Relaxed structures: PbI2 on WS2

In the stack, the two sheets are strained by up to about 3% to share a cell.

The stack (I18Pb9S38W19), relaxed in r2SCAN+rVV10:
84
Lattice="13.7635 0 0 6.8817 11.9195 0 0 0 24.4579" pbc="T T F"
S 11.95 0.211 6.994
S 6.52 0.837 6.992
S 1.09 1.465 6.994
S 9.419 2.091 6.994
S 3.985 2.716 6.994
S 12.315 3.343 6.995
S 6.881 3.973 6.992
S 15.211 4.601 6.994
S 9.779 5.228 6.991
S 4.347 5.856 6.991
S 12.677 6.486 6.995
S 7.243 7.11 6.995
S 15.573 7.735 6.995
S 10.142 8.364 6.995
S 18.474 8.993 6.995
S 13.041 9.618 6.994
S 7.606 10.244 6.993
S 15.936 10.874 6.994
S 10.501 11.503 6.995
W 0 0.001 8.557
W 8.33 0.629 8.563
W 2.899 1.255 8.568
W 11.227 1.883 8.567
W 5.795 2.511 8.562
W 14.125 3.136 8.564
W 8.691 3.762 8.56
W 3.26 4.39 8.559
W 11.592 5.019 8.56
W 6.158 5.645 8.563
W 14.486 6.272 8.566
W 9.054 6.901 8.562
W 17.384 7.53 8.562
W 11.952 8.157 8.565
W 6.519 8.781 8.566
W 14.853 9.409 8.563
W 9.418 10.038 8.563
W 17.748 10.664 8.564
W 12.313 11.291 8.56
S 11.954 0.207 10.129
S 6.514 0.833 10.123
S 1.084 1.461 10.131
S 9.414 2.092 10.138
S 3.987 2.722 10.136
S 12.315 3.349 10.136
S 6.882 3.973 10.137
S 15.216 4.597 10.131
S 9.781 5.225 10.116
S 4.343 5.858 10.119
S 12.671 6.485 10.134
S 7.245 7.107 10.139
S 15.573 7.733 10.135
S 10.139 8.364 10.137
S 18.472 8.991 10.137
S 13.046 9.622 10.129
S 7.606 10.251 10.123
S 15.936 10.878 10.132
S 10.504 11.499 10.138
I 2.608 1.493 13.694
I 7.199 1.501 13.703
I 11.778 1.501 13.697
I 4.906 5.462 13.709
I 9.481 5.472 13.714
I 14.073 5.47 13.696
I 7.187 9.432 13.704
I 11.774 9.44 13.697
I 16.369 9.438 13.694
Pb 0.31 0.17 15.573
Pb 4.897 0.171 15.574
Pb 9.486 0.171 15.574
Pb 2.604 4.143 15.574
Pb 7.191 4.144 15.577
Pb 11.779 4.142 15.575
Pb 4.899 8.117 15.575
Pb 9.485 8.115 15.576
Pb 14.073 8.115 15.573
I 4.897 2.818 17.449
I 9.488 2.818 17.45
I 14.074 2.818 17.448
I 11.78 6.793 17.449
I 16.366 6.791 17.449
I 9.486 10.767 17.449
I 14.074 10.765 17.449
I 18.662 10.765 17.449
I 7.191 6.793 17.451
